Relaxed point defects in YInO3 (P63cm)

Each is one defect in a periodic cell, named by the atoms that it adds and removes. Nearby atoms may have rearranged, and its site needn't be the most stable one. Unless it was free, the lattice is the bulk crystal's, which may come from another functional.

Sn in place of one In atom (In17O54SnY18, charge +1), loosely relaxed in r2SCAN:
90
Lattice="9.4326 5.4459 0 0 10.8918 0 0 0 12.2704" pbc="T T T"
Y 3.151 1.832 0.335
Y 3.15 9.059 0.333
Y 6.285 3.631 0.377
Y 6.286 7.259 0.377
Y 9.428 9.077 0.374
Y 9.427 12.706 0.373
O 2.2 3.76 1.169
O 5.068 5.446 1.152
O 2.201 7.131 1.169
O 8.471 7.105 1.158
O 5.297 9.224 1.166
O 1.907 10.891 1.224
O 8.204 10.891 1.153
O 5.297 12.558 1.166
O 8.471 14.677 1.157
O 0 7.256 2.897
O 6.287 7.261 2.903
O 9.431 9.079 2.898
O 6.287 14.52 2.903
O 3.103 9.144 2.953
O 3.102 12.637 2.951
In 8.381 7.273 3.247
Sn 2.098 10.891 3.244
In 8.38 14.507 3.247
In 2.086 3.639 3.259
In 5.241 5.445 3.254
In 2.086 7.25 3.259
In 5.251 9.078 3.258
In 8.384 10.891 3.256
In 5.25 12.704 3.258
O 3.145 5.445 3.65
O 0.085 10.89 3.611
O 6.289 10.891 3.656
O 2.296 10.891 5.247
O 2.01 3.469 5.329
O 5.423 5.446 5.333
O 2.009 7.422 5.329
O 8.306 7.391 5.319
O 5.148 8.912 5.327
O 8.573 10.891 5.335
O 5.147 12.872 5.327
O 8.307 14.392 5.319
Y 3.148 5.445 6.074
Y 9.417 5.445 6.1
Y 6.292 10.891 6.079
Y 3.161 1.838 6.52
Y 0.003 3.632 6.512
Y 6.29 3.634 6.509
Y 0.004 7.259 6.512
Y 6.29 7.257 6.509
Y 3.161 9.053 6.52
O 0.98 1.655 7.275
O 4.109 3.779 7.281
O 1.222 5.445 7.286
O 7.511 5.446 7.285
O 4.109 7.113 7.283
O 0.98 9.236 7.276
O 7.255 9.221 7.28
O 4.346 10.891 7.27
O 7.255 12.562 7.28
O 3.149 1.82 9.045
O 0.004 3.627 9.045
O 6.289 3.633 9.039
O 0.005 7.266 9.043
O 6.289 7.26 9.04
O 3.149 9.073 9.046
In 1.052 1.812 9.386
In 4.196 3.635 9.386
In 1.051 5.446 9.393
In 7.335 5.447 9.388
In 4.196 7.259 9.388
In 1.052 9.08 9.386
In 7.337 9.076 9.389
In 4.19 10.892 9.381
In 7.337 12.71 9.389
O 3.148 5.447 9.788
O 9.431 5.446 9.777
O 6.282 10.893 9.784
O 1.138 1.956 11.477
O 4.283 3.476 11.47
O 0.874 5.445 11.482
O 7.157 5.445 11.474
O 4.283 7.416 11.471
O 1.137 8.935 11.477
O 7.42 8.923 11.477
O 3.988 10.892 11.47
O 7.42 12.861 11.476
Y 3.148 5.446 12.213
Y 9.403 5.446 12.192
Y 6.286 10.892 12.212
